Relaxed structures from a DFT study of an adlayer of SiH3 on Si-terminated NiSi2(111)

They can include metastable forms and reference structures, such as a clean host or a free molecule. Learned potentials proposed many of the starting structures, and made any amorphous part.

A slab (H24Ni36Si80), relaxed in rev-vdW-DF2 with the first 54 atoms held:
140
Lattice="11.5344 0 0 -5.7672 9.9891 0 0 0 27.5" pbc="T T F"
Si 0 2.22 6
Si 3.845 2.22 6
Si 7.69 2.22 6
Si -1.922 5.55 6
Si 1.922 5.55 6
Si 5.767 5.55 6
Si -3.845 8.879 6
Si 0 8.879 6
Si 3.845 8.879 6
Ni 1.922 1.11 6.785
Ni 5.767 1.11 6.785
Ni 9.612 1.11 6.785
Ni 0 4.44 6.785
Ni 3.845 4.44 6.785
Ni 7.69 4.44 6.785
Ni -1.922 7.769 6.785
Ni 1.922 7.769 6.785
Ni 5.767 7.769 6.785
Si 0 0 7.57
Si 3.845 0 7.57
Si 7.69 0 7.57
Si -1.922 3.33 7.57
Si 1.922 3.33 7.57
Si 5.767 3.33 7.57
Si -3.845 6.659 7.57
Si 0 6.659 7.57
Si 3.845 6.659 7.57
Si 1.922 1.11 9.139
Si 5.767 1.11 9.139
Si 9.612 1.11 9.139
Si 0 4.44 9.139
Si 3.845 4.44 9.139
Si 7.69 4.44 9.139
Si -1.922 7.769 9.139
Si 1.922 7.769 9.139
Si 5.767 7.769 9.139
Ni 0 0 9.924
Ni 3.845 0 9.924
Ni 7.69 0 9.924
Ni -1.922 3.33 9.924
Ni 1.922 3.33 9.924
Ni 5.767 3.33 9.924
Ni -3.845 6.659 9.924
Ni 0 6.659 9.924
Ni 3.845 6.659 9.924
Si 0 2.22 10.709
Si 3.845 2.22 10.709
Si 7.69 2.22 10.709
Si -1.922 5.55 10.709
Si 1.922 5.55 10.709
Si 5.767 5.55 10.709
Si -3.845 8.879 10.709
Si 0 8.879 10.709
Si 3.845 8.879 10.709
Si -1.877 3.313 12.285
Si 1.953 3.317 12.295
Si 5.792 3.314 12.288
Si -3.816 6.631 12.287
Si 3.87 6.644 12.285
Si 0.029 6.655 12.287
Si -5.737 9.965 12.286
Si -1.904 9.978 12.288
Si 1.952 9.985 12.277
Ni 7.731 2.217 13.027
Ni -1.882 5.529 13.05
Ni 5.792 5.53 13.048
Ni -3.82 8.842 13.042
Ni 0.029 8.884 13.029
Ni 3.868 8.862 13.031
Ni 0.044 2.188 13.058
Ni 3.871 2.203 13.059
Ni 1.946 5.543 13.053
Si 1.964 1.072 13.829
Si 5.808 1.111 13.811
Si 9.644 1.091 13.805
Si 0.037 4.41 13.813
Si 3.868 4.424 13.814
Si 7.72 4.427 13.802
Si -1.88 7.755 13.79
Si 1.945 7.761 13.815
Si 5.783 7.752 13.809
Si 7.772 2.227 15.439
Si 0.031 8.906 15.441
Si 0.098 2.163 15.497
Si 3.893 2.196 15.506
Si -1.841 5.513 15.481
Si 5.8 5.514 15.49
Si 1.967 5.553 15.49
Si -3.802 8.8 15.473
Si 3.885 8.861 15.451
Ni -1.854 7.737 16.042
Ni 2.001 1.017 16.094
Ni 5.852 1.134 16.071
Ni 9.671 1.094 16.063
Ni 0.069 4.379 16.075
Ni 3.868 4.427 16.072
Ni 7.739 4.441 16.056
Ni 5.781 7.737 16.066
Ni 1.938 7.785 16.076
Si 7.743 0.007 16.876
Si -1.862 3.305 16.902
Si 1.991 3.288 16.937
Si 5.829 3.317 16.912
Si -3.789 6.629 16.883
Si 0.065 6.642 16.88
Si 3.868 6.661 16.941
Si -1.835 9.945 16.916
Si -5.714 9.956 16.918
H -1.878 5.698 18.906
H -3.753 8.867 18.883
H 0.325 9.175 18.984
H 7.91 2.093 19.121
Si 8.806 3.293 19.106
Si -0.437 6.028 19.085
Si -4.123 7.43 19.064
H 4.061 8.793 19.087
Si -0.962 9.934 19.109
Si 4.984 9.966 19.127
H 0.257 2.199 19.163
Si 1.699 2.591 19.178
Si 5.372 3.845 19.163
H 5.61 5.315 19.21
H 2.285 5.431 19.207
Si 3.062 6.704 19.18
H 7.956 4.502 19.306
H 9.882 1.139 19.416
H 3.921 3.608 19.399
H 2.09 7.811 19.418
H 2.508 1.366 19.451
H 5.982 7.369 19.462
H 5.144 1.325 19.552
H 0.229 4.793 19.565
H -0.324 7.081 20.138
H -1.766 3.235 20.248
H -3.311 6.858 20.179
H -1.803 9.3 20.169
H 6.108 3.212 20.294
H 1.88 3.533 20.322
H 4.033 6.656 20.314
H -5.597 9.809 20.267

A slab (H24Ni36Si80), relaxed in rev-vdW-DF2 with the first 54 atoms held:
140
Lattice="11.5344 0 0 -5.7672 9.9891 0 0 0 27.5" pbc="T T F"
Si 0 2.22 6
Si 3.845 2.22 6
Si 7.69 2.22 6
Si -1.922 5.55 6
Si 1.922 5.55 6
Si 5.767 5.55 6
Si -3.845 8.879 6
Si 0 8.879 6
Si 3.845 8.879 6
Ni 1.922 1.11 6.785
Ni 5.767 1.11 6.785
Ni 9.612 1.11 6.785
Ni 0 4.44 6.785
Ni 3.845 4.44 6.785
Ni 7.69 4.44 6.785
Ni -1.922 7.769 6.785
Ni 1.922 7.769 6.785
Ni 5.767 7.769 6.785
Si 0 0 7.57
Si 3.845 0 7.57
Si 7.69 0 7.57
Si -1.922 3.33 7.57
Si 1.922 3.33 7.57
Si 5.767 3.33 7.57
Si -3.845 6.659 7.57
Si 0 6.659 7.57
Si 3.845 6.659 7.57
Si 1.922 1.11 9.139
Si 5.767 1.11 9.139
Si 9.612 1.11 9.139
Si 0 4.44 9.139
Si 3.845 4.44 9.139
Si 7.69 4.44 9.139
Si -1.922 7.769 9.139
Si 1.922 7.769 9.139
Si 5.767 7.769 9.139
Ni 0 0 9.924
Ni 3.845 0 9.924
Ni 7.69 0 9.924
Ni -1.922 3.33 9.924
Ni 1.922 3.33 9.924
Ni 5.767 3.33 9.924
Ni -3.845 6.659 9.924
Ni 0 6.659 9.924
Ni 3.845 6.659 9.924
Si 0 2.22 10.709
Si 3.845 2.22 10.709
Si 7.69 2.22 10.709
Si -1.922 5.55 10.709
Si 1.922 5.55 10.709
Si 5.767 5.55 10.709
Si -3.845 8.879 10.709
Si 0 8.879 10.709
Si 3.845 8.879 10.709
Si -1.883 3.329 12.285
Si 1.96 3.295 12.286
Si 5.798 3.318 12.277
Si -3.824 6.649 12.286
Si 0.034 6.639 12.295
Si 3.856 6.642 12.286
Si -5.745 9.972 12.289
Si -1.887 9.954 12.286
Si 1.95 9.986 12.285
Ni 3.895 2.177 13.027
Ni 7.732 2.23 13.03
Ni 5.782 5.54 13.03
Ni -3.822 8.866 13.05
Ni 3.861 8.863 13.04
Ni 0.035 2.199 13.053
Ni 1.948 5.504 13.055
Ni -1.9 5.55 13.054
Ni 0.049 8.856 13.063
Si 1.965 1.096 13.813
Si 5.827 1.088 13.812
Si 9.64 1.095 13.791
Si 0.011 4.421 13.816
Si 3.879 4.397 13.802
Si 7.711 4.447 13.82
Si 1.961 7.723 13.824
Si -1.889 7.768 13.82
Si 5.791 7.752 13.803
Si 3.943 2.122 15.435
Si 7.775 2.259 15.432
Si 5.768 5.551 15.445
Si 0.067 2.184 15.488
Si 1.978 5.449 15.488
Si -1.885 5.565 15.5
Si -3.83 8.846 15.489
Si 0.078 8.83 15.507
Si 3.843 8.868 15.467
Ni 9.66 1.101 16.042
Ni 1.996 1.083 16.075
Ni 5.907 1.076 16.074
Ni 3.903 4.325 16.057
Ni 0.001 4.409 16.076
Ni 7.701 4.489 16.086
Ni 1.988 7.656 16.089
Ni -1.885 7.789 16.08
Ni 5.754 7.765 16.058
Si 5.838 3.289 16.85
Si -1.914 3.316 16.911
Si 1.963 3.278 16.912
Si 0.049 6.624 16.932
Si 3.898 6.563 16.932
Si -3.828 6.68 16.945
Si 2.005 9.941 16.896
Si -5.735 9.957 16.882
Si -1.841 9.986 16.932
H -0.013 2.138 18.901
H 7.529 2.316 18.905
H 5.95 5.449 18.904
H 3.843 8.621 18.907
H 4.204 2.245 19.016
Si 4.466 5.632 19.047
Si 0.302 0.693 19.098
Si 4.47 0.774 19.11
Si 8.707 3.223 19.089
Si 1.44 4.053 19.083
H 1.972 5.456 19.054
Si 2.492 9.235 19.081
Si -0.586 6.872 19.192
Si -4.127 7.384 19.204
H -0.029 4.189 19.312
H 3.981 4.252 19.313
H -1.843 6.073 19.291
H 6.03 7.948 19.348
H 5.924 0.589 19.393
H -0.914 8.309 19.396
H -3.188 8.526 19.367
H 1.701 0.601 19.585
H 8.189 4.535 19.552
H 1.578 8.168 19.571
H 8.345 0.311 20.125
H 10.919 0.176 20.153
H 9.597 2.665 20.154
H 2.034 3.324 20.246
H 4.174 6.476 20.25
H 3.71 0.228 20.274
H 7.628 6.431 20.329
H 0.299 6.461 20.319

A slab (H27Ni36Si81), relaxed in rev-vdW-DF2 with the first 54 atoms held:
144
Lattice="11.5344 0 0 -5.7672 9.9891 0 0 0 27.5" pbc="T T F"
Si 0 2.22 6
Si 3.845 2.22 6
Si 7.69 2.22 6
Si -1.922 5.55 6
Si 1.922 5.55 6
Si 5.767 5.55 6
Si -3.845 8.879 6
Si 0 8.879 6
Si 3.845 8.879 6
Ni 1.922 1.11 6.785
Ni 5.767 1.11 6.785
Ni 9.612 1.11 6.785
Ni 0 4.44 6.785
Ni 3.845 4.44 6.785
Ni 7.69 4.44 6.785
Ni -1.922 7.769 6.785
Ni 1.922 7.769 6.785
Ni 5.767 7.769 6.785
Si 0 0 7.57
Si 3.845 0 7.57
Si 7.69 0 7.57
Si -1.922 3.33 7.57
Si 1.922 3.33 7.57
Si 5.767 3.33 7.57
Si -3.845 6.659 7.57
Si 0 6.659 7.57
Si 3.845 6.659 7.57
Si 1.922 1.11 9.139
Si 5.767 1.11 9.139
Si 9.612 1.11 9.139
Si 0 4.44 9.139
Si 3.845 4.44 9.139
Si 7.69 4.44 9.139
Si -1.922 7.769 9.139
Si 1.922 7.769 9.139
Si 5.767 7.769 9.139
Ni 0 0 9.924
Ni 3.845 0 9.924
Ni 7.69 0 9.924
Ni -1.922 3.33 9.924
Ni 1.922 3.33 9.924
Ni 5.767 3.33 9.924
Ni -3.845 6.659 9.924
Ni 0 6.659 9.924
Ni 3.845 6.659 9.924
Si 0 2.22 10.709
Si 3.845 2.22 10.709
Si 7.69 2.22 10.709
Si -1.922 5.55 10.709
Si 1.922 5.55 10.709
Si 5.767 5.55 10.709
Si -3.845 8.879 10.709
Si 0 8.879 10.709
Si 3.845 8.879 10.709
Si -1.898 3.309 12.287
Si 1.949 3.314 12.287
Si 5.796 3.318 12.287
Si -3.816 6.647 12.287
Si 0.024 6.639 12.287
Si 3.872 6.644 12.287
Si -5.74 9.973 12.287
Si -1.894 9.977 12.287
Si 1.946 9.968 12.287
Ni 0.029 2.202 13.042
Ni 3.877 2.21 13.042
Ni 7.715 2.196 13.042
Ni -1.898 5.526 13.041
Ni 1.951 5.532 13.042
Ni 5.799 5.539 13.042
Ni -3.813 8.869 13.042
Ni 0.025 8.856 13.042
Ni 3.873 8.862 13.042
Si 1.954 1.099 13.8
Si 5.792 1.087 13.797
Si 9.641 1.092 13.799
Si 0.029 4.422 13.799
Si 3.877 4.428 13.8
Si 7.715 4.417 13.797
Si -1.897 7.746 13.797
Si 1.951 7.752 13.799
Si 5.799 7.758 13.8
Si 0.044 2.178 15.476
Si 3.901 2.202 15.477
Si 7.731 2.175 15.476
Si -1.881 5.504 15.476
Si 1.966 5.508 15.477
Si 5.824 5.531 15.477
Si 0.042 8.834 15.476
Si 3.889 8.837 15.476
Si -3.788 8.861 15.477
Ni 5.802 1.073 16.049
Ni 7.724 4.402 16.049
Ni -1.888 7.732 16.049
Ni 1.97 1.095 16.053
Ni 9.647 1.073 16.052
Ni 0.035 4.403 16.052
Ni 3.892 4.425 16.054
Ni 1.958 7.732 16.052
Ni 5.814 7.754 16.054
Si -1.881 3.275 16.894
Si 1.972 3.291 16.899
Si 5.825 3.301 16.895
Si -3.787 6.631 16.896
Si 0.042 6.604 16.894
Si 3.894 6.622 16.9
Si 1.964 9.934 16.894
Si -5.718 9.951 16.898
Si -1.865 9.961 16.895
Si -0.329 0.647 19.123
Si 7.317 0.589 19.123
H 0.253 2.02 19.099
H 7.891 1.966 19.126
H 4.139 2.141 19.099
Si 5.056 3.316 19.123
Si 9.241 3.919 19.123
Si 1.594 3.978 19.124
H -1.719 5.295 19.128
H 2.177 5.35 19.1
H 6.063 5.469 19.102
Si 6.979 6.645 19.125
Si -0.372 7.248 19.123
Si 3.517 7.306 19.126
H 0.203 8.625 19.127
H 4.1 8.678 19.104
H -3.55 8.8 19.101
Si -2.634 9.976 19.124
H 5.862 0.755 19.352
H 9.762 0.832 19.393
H 2.282 1.173 19.376
H 7.786 4.085 19.353
H 0.151 4.162 19.393
H 4.205 4.503 19.376
H -1.827 7.415 19.353
H 2.073 7.492 19.395
H 6.127 7.832 19.377
H -1.72 3.152 20.268
H 2.189 3.22 20.264
H 5.998 3.159 20.27
H -3.613 6.489 20.271
H 0.202 6.482 20.268
H 4.112 6.548 20.265
H -1.691 9.82 20.27
H 2.124 9.813 20.268
H -5.5 9.881 20.265

A slab (H27Ni36Si81), relaxed in rev-vdW-DF2 with the first 54 atoms held:
144
Lattice="11.5344 0 0 -5.7672 9.9891 0 0 0 27.5" pbc="T T F"
Si 0 2.22 6
Si 3.845 2.22 6
Si 7.69 2.22 6
Si -1.922 5.55 6
Si 1.922 5.55 6
Si 5.767 5.55 6
Si -3.845 8.879 6
Si 0 8.879 6
Si 3.845 8.879 6
Ni 1.922 1.11 6.785
Ni 5.767 1.11 6.785
Ni 9.612 1.11 6.785
Ni 0 4.44 6.785
Ni 3.845 4.44 6.785
Ni 7.69 4.44 6.785
Ni -1.922 7.769 6.785
Ni 1.922 7.769 6.785
Ni 5.767 7.769 6.785
Si 0 0 7.57
Si 3.845 0 7.57
Si 7.69 0 7.57
Si -1.922 3.33 7.57
Si 1.922 3.33 7.57
Si 5.767 3.33 7.57
Si -3.845 6.659 7.57
Si 0 6.659 7.57
Si 3.845 6.659 7.57
Si 1.922 1.11 9.139
Si 5.767 1.11 9.139
Si 9.612 1.11 9.139
Si 0 4.44 9.139
Si 3.845 4.44 9.139
Si 7.69 4.44 9.139
Si -1.922 7.769 9.139
Si 1.922 7.769 9.139
Si 5.767 7.769 9.139
Ni 0 0 9.924
Ni 3.845 0 9.924
Ni 7.69 0 9.924
Ni -1.922 3.33 9.924
Ni 1.922 3.33 9.924
Ni 5.767 3.33 9.924
Ni -3.845 6.659 9.924
Ni 0 6.659 9.924
Ni 3.845 6.659 9.924
Si 0 2.22 10.709
Si 3.845 2.22 10.709
Si 7.69 2.22 10.709
Si -1.922 5.55 10.709
Si 1.922 5.55 10.709
Si 5.767 5.55 10.709
Si -3.845 8.879 10.709
Si 0 8.879 10.709
Si 3.845 8.879 10.709
Si -1.893 3.319 12.287
Si 1.952 3.319 12.287
Si 5.796 3.319 12.287
Si -3.816 6.649 12.287
Si 0.029 6.649 12.287
Si 3.874 6.649 12.287
Si -5.738 9.979 12.287
Si -1.893 9.979 12.287
Si 1.952 9.979 12.287
Ni 0.03 2.207 13.043
Ni 3.875 2.207 13.043
Ni 7.72 2.207 13.043
Ni -1.892 5.537 13.043
Ni 1.953 5.537 13.043
Ni 5.798 5.537 13.043
Ni -3.814 8.867 13.043
Ni 0.03 8.867 13.043
Ni 3.875 8.867 13.043
Si 1.955 1.094 13.799
Si 5.8 1.094 13.799
Si 9.644 1.094 13.799
Si 0.032 4.424 13.799
Si 3.877 4.424 13.799
Si 7.722 4.424 13.799
Si -1.89 7.754 13.799
Si 1.955 7.754 13.799
Si 5.8 7.754 13.799
Si 0.061 2.212 15.477
Si 3.906 2.212 15.477
Si 7.751 2.212 15.477
Si -1.861 5.542 15.477
Si 1.984 5.542 15.477
Si 5.828 5.542 15.477
Si -3.784 8.871 15.477
Si 0.061 8.871 15.477
Si 3.906 8.871 15.477
Ni 1.982 1.094 16.052
Ni 5.826 1.094 16.052
Ni 9.671 1.094 16.052
Ni 0.059 4.423 16.052
Ni 3.904 4.423 16.052
Ni 7.749 4.423 16.052
Ni -1.863 7.753 16.052
Ni 1.982 7.753 16.052
Ni 5.826 7.753 16.052
Si -1.851 3.328 16.897
Si 1.994 3.328 16.897
Si 5.839 3.328 16.897
Si -3.773 6.657 16.897
Si 0.072 6.657 16.897
Si 3.917 6.657 16.897
Si -5.695 9.987 16.897
Si -1.851 9.987 16.897
Si 1.994 9.987 16.897
H 0.125 2.513 19.14
H 3.97 2.512 19.14
H 7.815 2.512 19.14
Si 1.605 2.694 19.134
Si 5.45 2.694 19.134
Si 9.295 2.694 19.134
H -1.797 5.842 19.141
H 2.048 5.843 19.14
H 5.892 5.842 19.139
Si -0.318 6.023 19.134
Si 3.527 6.024 19.134
Si 7.372 6.023 19.134
H -3.72 9.172 19.14
H 0.125 9.172 19.141
H 3.97 9.172 19.14
Si -2.24 9.353 19.135
Si 1.605 9.353 19.134
Si 5.45 9.353 19.134
H 2.158 1.344 19.386
H 6.002 1.344 19.387
H 9.848 1.345 19.387
H 0.235 4.674 19.387
H 4.08 4.674 19.386
H 7.925 4.674 19.386
H -1.687 8.004 19.387
H 2.158 8.004 19.387
H 6.002 8.004 19.386
H 0.082 0.246 20.271
H 3.927 0.246 20.271
H 7.772 0.246 20.27
H -1.841 3.576 20.27
H 2.004 3.576 20.27
H 5.849 3.576 20.27
H -3.763 6.905 20.27
H 0.082 6.905 20.27
H 3.927 6.906 20.27

A slab (H27Ni36Si81), relaxed in rev-vdW-DF2 with the first 54 atoms held:
144
Lattice="11.5344 0 0 -5.7672 9.9891 0 0 0 27.5" pbc="T T F"
Si 0 2.22 6
Si 3.845 2.22 6
Si 7.69 2.22 6
Si -1.922 5.55 6
Si 1.922 5.55 6
Si 5.767 5.55 6
Si -3.845 8.879 6
Si 0 8.879 6
Si 3.845 8.879 6
Ni 1.922 1.11 6.785
Ni 5.767 1.11 6.785
Ni 9.612 1.11 6.785
Ni 0 4.44 6.785
Ni 3.845 4.44 6.785
Ni 7.69 4.44 6.785
Ni -1.922 7.769 6.785
Ni 1.922 7.769 6.785
Ni 5.767 7.769 6.785
Si 0 0 7.57
Si 3.845 0 7.57
Si 7.69 0 7.57
Si -1.922 3.33 7.57
Si 1.922 3.33 7.57
Si 5.767 3.33 7.57
Si -3.845 6.659 7.57
Si 0 6.659 7.57
Si 3.845 6.659 7.57
Si 1.922 1.11 9.139
Si 5.767 1.11 9.139
Si 9.612 1.11 9.139
Si 0 4.44 9.139
Si 3.845 4.44 9.139
Si 7.69 4.44 9.139
Si -1.922 7.769 9.139
Si 1.922 7.769 9.139
Si 5.767 7.769 9.139
Ni 0 0 9.924
Ni 3.845 0 9.924
Ni 7.69 0 9.924
Ni -1.922 3.33 9.924
Ni 1.922 3.33 9.924
Ni 5.767 3.33 9.924
Ni -3.845 6.659 9.924
Ni 0 6.659 9.924
Ni 3.845 6.659 9.924
Si 0 2.22 10.709
Si 3.845 2.22 10.709
Si 7.69 2.22 10.709
Si -1.922 5.55 10.709
Si 1.922 5.55 10.709
Si 5.767 5.55 10.709
Si -3.845 8.879 10.709
Si 0 8.879 10.709
Si 3.845 8.879 10.709
Si -1.894 3.317 12.287
Si 1.946 3.308 12.286
Si 5.794 3.314 12.287
Si -3.818 6.643 12.287
Si 0.029 6.647 12.287
Si 3.869 6.638 12.286
Si -5.743 9.968 12.286
Si -1.896 9.973 12.287
Si 1.951 9.977 12.287
Ni 0.025 2.196 13.042
Ni 3.873 2.202 13.042
Ni 7.722 2.209 13.042
Ni -1.89 5.539 13.042
Ni 1.947 5.525 13.042
Ni 5.796 5.531 13.042
Ni -3.816 8.861 13.042
Ni 0.032 8.869 13.042
Ni 3.87 8.855 13.042
Si 1.951 1.092 13.799
Si 5.799 1.098 13.8
Si 9.637 1.087 13.797
Si 0.025 4.416 13.797
Si 3.873 4.421 13.799
Si 7.722 4.428 13.8
Si 1.948 7.746 13.798
Si -1.89 7.757 13.8
Si 5.796 7.751 13.799
Si 0.042 2.173 15.476
Si 3.889 2.176 15.476
Si 7.747 2.201 15.477
Si -1.865 5.53 15.477
Si 1.965 5.503 15.476
Si 5.812 5.506 15.476
Si -3.8 8.836 15.476
Si 3.887 8.833 15.476
Si 0.058 8.86 15.477
Ni 9.647 1.071 16.05
Ni 0.035 4.401 16.05
Ni 1.958 1.071 16.052
Ni 5.815 1.094 16.054
Ni 3.881 4.401 16.052
Ni 7.737 4.424 16.054
Ni 1.958 7.73 16.05
Ni 5.803 7.731 16.052
Ni -1.874 7.753 16.054
Si -1.864 3.3 16.895
Si 1.964 3.273 16.894
Si 5.817 3.29 16.899
Si -3.795 6.62 16.899
Si 0.058 6.63 16.896
Si 3.887 6.603 16.895
Si -5.725 9.932 16.894
Si -1.872 9.95 16.898
Si 1.98 9.96 16.896
Si 3.517 0.646 19.122
Si 11.164 0.587 19.123
H 0.202 1.964 19.124
H 4.101 2.019 19.095
H 7.984 2.139 19.099
Si 8.903 3.313 19.124
Si 1.552 3.916 19.123
Si 5.441 3.975 19.125
H 2.125 5.293 19.125
H 6.026 5.347 19.098
H -1.626 5.469 19.102
Si -0.708 6.644 19.125
Si 3.476 7.246 19.124
Si -4.171 7.305 19.124
H 4.048 8.624 19.125
H -3.587 8.677 19.097
H 0.297 8.798 19.101
Si 1.213 9.973 19.125
H 2.075 0.834 19.394
H 9.71 0.753 19.356
H 6.127 1.169 19.38
H 0.098 4.082 19.356
H 3.998 4.164 19.397
H 8.052 4.499 19.381
H 2.022 7.412 19.358
H 5.921 7.493 19.396
H -1.56 7.829 19.382
H -1.689 3.154 20.271
H 2.128 3.151 20.268
H 6.036 3.219 20.266
H -3.576 6.55 20.266
H 0.235 6.486 20.272
H 4.053 6.481 20.269
H -5.561 9.812 20.268
H 2.156 9.816 20.272
H -1.655 9.881 20.265

A slab (H27Ni36Si81), relaxed in rev-vdW-DF2 with the first 54 atoms held:
144
Lattice="11.5344 0 0 -5.7672 9.9891 0 0 0 27.5" pbc="T T F"
Si 0 2.22 6
Si 3.845 2.22 6
Si 7.69 2.22 6
Si -1.922 5.55 6
Si 1.922 5.55 6
Si 5.767 5.55 6
Si -3.845 8.879 6
Si 0 8.879 6
Si 3.845 8.879 6
Ni 1.922 1.11 6.785
Ni 5.767 1.11 6.785
Ni 9.612 1.11 6.785
Ni 0 4.44 6.785
Ni 3.845 4.44 6.785
Ni 7.69 4.44 6.785
Ni -1.922 7.769 6.785
Ni 1.922 7.769 6.785
Ni 5.767 7.769 6.785
Si 0 0 7.57
Si 3.845 0 7.57
Si 7.69 0 7.57
Si -1.922 3.33 7.57
Si 1.922 3.33 7.57
Si 5.767 3.33 7.57
Si -3.845 6.659 7.57
Si 0 6.659 7.57
Si 3.845 6.659 7.57
Si 1.922 1.11 9.139
Si 5.767 1.11 9.139
Si 9.612 1.11 9.139
Si 0 4.44 9.139
Si 3.845 4.44 9.139
Si 7.69 4.44 9.139
Si -1.922 7.769 9.139
Si 1.922 7.769 9.139
Si 5.767 7.769 9.139
Ni 0 0 9.924
Ni 3.845 0 9.924
Ni 7.69 0 9.924
Ni -1.922 3.33 9.924
Ni 1.922 3.33 9.924
Ni 5.767 3.33 9.924
Ni -3.845 6.659 9.924
Ni 0 6.659 9.924
Ni 3.845 6.659 9.924
Si 0 2.22 10.709
Si 3.845 2.22 10.709
Si 7.69 2.22 10.709
Si -1.922 5.55 10.709
Si 1.922 5.55 10.709
Si 5.767 5.55 10.709
Si -3.845 8.879 10.709
Si 0 8.879 10.709
Si 3.845 8.879 10.709
Si -1.893 3.309 12.286
Si 1.957 3.316 12.286
Si 5.793 3.314 12.291
Si -3.822 6.637 12.286
Si 0.025 6.645 12.287
Si 3.874 6.651 12.287
Si -5.741 9.975 12.288
Si -1.904 9.974 12.286
Si 1.943 9.981 12.286
Ni 0.04 2.204 13.041
Ni 3.872 2.198 13.045
Ni 7.722 2.206 13.044
Ni -1.897 5.523 13.042
Ni 1.961 5.537 13.041
Ni 5.792 5.536 13.044
Ni -3.824 8.852 13.04
Ni 0.021 8.871 13.042
Ni 3.869 8.875 13.042
Si 1.956 1.081 13.807
Si 5.8 1.102 13.814
Si 9.648 1.103 13.806
Si 0.038 4.421 13.778
Si 3.882 4.416 13.813
Si 7.711 4.42 13.815
Si -1.899 7.747 13.779
Si 1.951 7.761 13.779
Si 5.786 7.753 13.808
Si 0.082 2.182 15.477
Si 3.9 2.187 15.492
Si 7.729 2.217 15.491
Si -1.88 5.5 15.464
Si 1.985 5.541 15.464
Si 5.791 5.519 15.493
Si -3.836 8.825 15.476
Si 0.017 8.869 15.465
Si 3.877 8.901 15.479
Ni 0.074 4.42 16.025
Ni -1.893 7.714 16.026
Ni 1.943 7.774 16.026
Ni 1.974 1.047 16.062
Ni 5.809 1.11 16.074
Ni 9.677 1.119 16.062
Ni 3.902 4.405 16.071
Ni 7.709 4.408 16.074
Ni 5.77 7.754 16.064
Si 7.709 0.019 16.845
Si 2.01 3.302 16.843
Si 7.71 6.599 16.849
Si 3.838 6.682 16.849
Si -1.896 9.9 16.849
Si -1.818 3.327 16.852
Si 0.044 6.635 16.889
Si -5.73 9.965 17.018
Si 5.805 3.308 17.084
H 0.206 2.223 18.831
H -3.91 8.685 18.847
H 3.746 9.019 18.866
Si 4.289 0.284 19.101
H 4.001 1.739 19.145
H 8.032 2.562 19.138
Si 1.366 3.128 19.061
Si 9.15 3.535 19.094
Si 3.895 6.119 19.099
Si -3.728 7.225 19.08
Si 2.384 9.581 19.08
H 5.286 5.614 19.165
H 5.735 0.059 19.346
H 8.62 4.903 19.316
H 2.952 4.996 19.32
Si 0.003 6.646 19.252
Si -5.752 9.981 19.446
Si 5.779 3.315 19.55
H 0.806 4.358 19.655
H -2.417 7.077 19.744
H 1.587 8.493 19.683
H -0.898 5.586 19.769
H 1.354 6.414 19.823
H -0.489 7.951 19.76
H 1.331 0.425 19.998
H 8.188 0.721 20.045
H 10.517 0.918 19.992
H 2.317 2.539 20.041
H 6.772 6.7 20.006
H 5.498 8.628 20.006
H 6.265 2.024 20.11
H 4.416 3.535 20.105
H 6.651 4.378 20.12
H -1.435 3.195 20.192
H 3.722 7.124 20.187
H -2.265 9.617 20.183
